Relaxed surfaces of Be2Si5N8 (Pmn21)

Miller indices refer to the conventional cell with roughly a = 5.8 Å, b = 10.0 Å, c = 4.7 Å. A slab's termination, or an adsorbate's site, needn't be the most stable one. Unless it was free, the lattice is the bulk crystal's, which may come from another functional.

A (010) slab (8 Be, 32 N and 20 Si atoms), relaxed in r2SCAN:
60
Lattice="4.7191 0 0 0 5.7955 0 0 0 32.2301" pbc="T T F"
N 1.744 2.898 6.891
N 1.708 0 6.996
Be 0.103 0 7.142
Be 0.131 2.898 7.152
Si 2.326 1.457 7.641
Si 2.326 4.338 7.641
N 4.112 1.424 7.705
N 4.112 4.372 7.705
N 1.725 1.559 9.32
N 1.725 4.236 9.32
Si 0.009 1.44 9.394
Si 0.009 4.356 9.394
N 4.064 2.898 10.043
Si 2.338 2.898 10.216
N 4.294 0 10.269
N 1.948 2.898 11.907
Si 4.707 0 11.956
N 1.706 0 12.122
Si 2.354 1.458 12.799
Si 2.354 4.338 12.799
N 4.079 1.335 12.863
N 4.079 4.46 12.863
N 1.755 1.479 14.444
N 1.755 4.316 14.444
Si 4.716 1.447 14.483
Si 4.716 4.348 14.483
Be 2.358 0 15.286
N 4.161 0 15.314
Be 2.344 2.898 15.285
N 4.136 2.898 15.264
Be 4.703 0 16.945
N 1.801 2.898 16.916
Be 4.717 2.898 16.944
N 1.776 0 16.967
Si 2.357 1.451 17.747
Si 2.357 4.345 17.747
N 4.115 1.419 17.786
N 4.115 4.377 17.786
Si 4.714 1.44 19.431
N 1.72 1.562 19.367
N 1.72 4.233 19.367
Si 4.714 4.355 19.431
N 4.065 2.898 20.108
N 4.308 0 20.323
Si 2.347 2.898 20.274
Si 4.698 0 22.014
N 1.935 2.898 21.961
N 1.704 0 22.188
Si 2.368 1.458 22.836
Si 2.368 4.338 22.836
N 4.085 1.338 22.91
N 4.085 4.457 22.91
N 1.752 1.474 24.525
N 1.752 4.322 24.525
Si 4.685 1.44 24.589
Si 4.685 4.355 24.589
Be 2.491 0 25.078
Be 2.463 2.898 25.088
N 4.068 2.898 25.234
N 4.103 0 25.339
